Relaxed point defects in Fe3Ni2 (I4/mmm)

Each is one defect in a periodic cell, named by the atoms that it adds and removes. Nearby atoms may have rearranged, and its site needn't be the most stable one. Unless it was free, the lattice is the bulk crystal's, which may come from another functional.

One Fe vacancy (Fe44Ni30, net moment 146.4 μB), relaxed in r2SCAN:
74
Lattice="10.0508 2.5127 0 12.5635 12.5635 0 3.7691 3.7691 8.9776" pbc="T T T"
Fe 2.521 2.521 0.002
Fe 5.016 2.513 0.013
Fe 5.023 5.023 0.015
Fe 7.534 5.029 0.011
Fe 7.543 7.543 0.023
Fe 10.051 7.544 0.018
Fe 12.563 7.529 0.013
Fe 10.038 10.038 0.015
Fe 15.08 10.046 0.011
Fe 17.595 12.564 0.018
Ni 1.246 1.246 1.725
Ni 8.814 3.75 1.73
Ni 11.318 11.318 1.727
Ni 13.801 11.326 1.73
Ni 3.774 3.774 1.8
Ni 6.3 3.759 1.799
Ni 6.281 6.281 1.789
Ni 8.806 6.262 1.8
Ni 11.306 6.27 1.805
Ni 8.789 8.789 1.809
Ni 11.311 8.803 1.809
Ni 13.81 8.812 1.799
Ni 16.313 11.318 1.8
Ni 16.321 13.818 1.805
Ni 18.853 13.823 1.809
Fe 2.502 2.502 3.533
Fe 5.056 2.516 3.54
Fe 10.055 4.863 3.518
Fe 5.03 5.03 3.535
Fe 7.554 5.008 3.528
Fe 7.532 7.532 3.533
Fe 10.052 7.503 3.537
Fe 12.567 7.568 3.54
Fe 10.062 10.062 3.531
Fe 15.059 10.067 3.528
Fe 12.561 10.209 3.516
Fe 14.914 12.568 3.518
Fe 17.554 12.565 3.537
Fe 20.26 15.074 3.516
Fe 3.757 3.757 5.449
Fe 6.294 3.752 5.44
Fe 6.284 6.284 5.447
Fe 8.811 6.271 5.434
Fe 11.3 6.269 5.439
Fe 8.807 8.807 5.439
Fe 11.312 8.809 5.436
Fe 13.803 8.807 5.44
Fe 11.315 11.315 5.439
Fe 13.803 11.321 5.438
Fe 16.322 11.323 5.434
Fe 13.81 13.81 5.441
Fe 16.32 13.812 5.439
Fe 18.86 13.825 5.436
Fe 21.371 16.316 5.438
Ni 5.025 5.025 7.191
Ni 7.542 5.027 7.195
Ni 10.046 5.022 7.207
Ni 7.542 7.542 7.192
Ni 10.048 7.539 7.199
Ni 12.557 7.541 7.203
Ni 10.05 10.05 7.215
Ni 12.56 10.056 7.209
Ni 15.078 10.054 7.195
Ni 12.562 12.562 7.193
Ni 15.073 12.559 7.207
Ni 17.59 12.561 7.199
Ni 15.072 15.072 7.214
Ni 17.591 15.07 7.203
Ni 20.107 15.073 7.209
Fe 3.77 3.77 8.947
Fe 11.274 6.281 8.964
Fe 13.823 8.823 8.959
Fe 16.332 13.787 8.964
Fe 18.874 16.336 8.959

One Ni vacancy (Fe45Ni29, net moment 148.1 μB), relaxed in r2SCAN:
74
Lattice="10.0508 2.5127 0 12.5635 12.5635 0 3.7691 3.7691 8.9776" pbc="T T T"
Fe 2.507 2.507 0.009
Fe 5.02 2.524 0.01
Fe 7.552 2.525 0.003
Fe 5.016 5.016 0.013
Fe 7.538 5.003 0.01
Fe 10.059 5.005 0.002
Fe 12.575 7.533 0.01
Fe 12.576 10.064 0.003
Fe 15.054 10.051 0.01
Fe 15.056 12.571 0.002
Ni 8.795 6.283 1.745
Ni 8.794 8.794 1.665
Ni 11.3 8.8 1.747
Ni 16.333 11.308 1.745
Ni 18.85 13.812 1.747
Ni 1.252 1.252 1.795
Ni 3.766 3.766 1.793
Ni 6.286 3.761 1.791
Ni 8.803 3.764 1.793
Ni 6.28 6.28 1.77
Ni 11.3 6.282 1.772
Ni 13.812 8.798 1.791
Ni 11.313 11.313 1.776
Ni 13.815 11.316 1.793
Ni 16.333 13.813 1.772
Fe 2.507 2.507 3.531
Fe 5.036 2.485 3.525
Fe 5.025 5.025 3.527
Fe 7.552 5.031 3.525
Fe 10.047 5.026 3.544
Fe 12.535 7.549 3.525
Fe 7.554 7.554 3.501
Fe 10.029 7.553 3.505
Fe 10.039 10.039 3.513
Fe 12.544 10.068 3.543
Fe 15.082 10.065 3.525
Fe 17.603 12.542 3.505
Fe 15.077 12.56 3.544
Fe 20.119 15.057 3.543
Fe 12.564 12.564 3.603
Fe 3.78 3.78 5.433
Fe 6.306 3.768 5.437
Fe 6.291 6.291 5.437
Fe 8.79 6.277 5.443
Fe 11.302 6.284 5.439
Fe 8.783 8.783 5.448
Fe 11.287 8.808 5.443
Fe 13.819 8.819 5.437
Fe 16.328 11.303 5.443
Fe 16.335 13.815 5.439
Fe 18.859 13.799 5.443
Fe 11.317 11.317 5.512
Fe 13.804 11.327 5.512
Fe 13.808 13.808 5.509
Fe 21.377 16.317 5.512
Ni 5.03 5.03 7.184
Ni 7.539 5.025 7.21
Ni 10.055 5.036 7.216
Ni 7.533 7.533 7.209
Ni 10.049 7.539 7.205
Ni 12.565 7.54 7.187
Ni 10.045 10.045 7.223
Ni 12.56 10.042 7.219
Ni 15.076 10.052 7.21
Ni 15.087 12.568 7.216
Ni 17.59 12.562 7.205
Ni 15.084 15.084 7.195
Ni 17.59 15.078 7.187
Ni 20.093 15.072 7.219
Fe 11.296 11.296 8.936
Fe 13.833 11.297 8.932
Fe 13.837 13.837 8.932
Fe 21.348 16.345 8.932
Fe 3.777 3.777 8.974
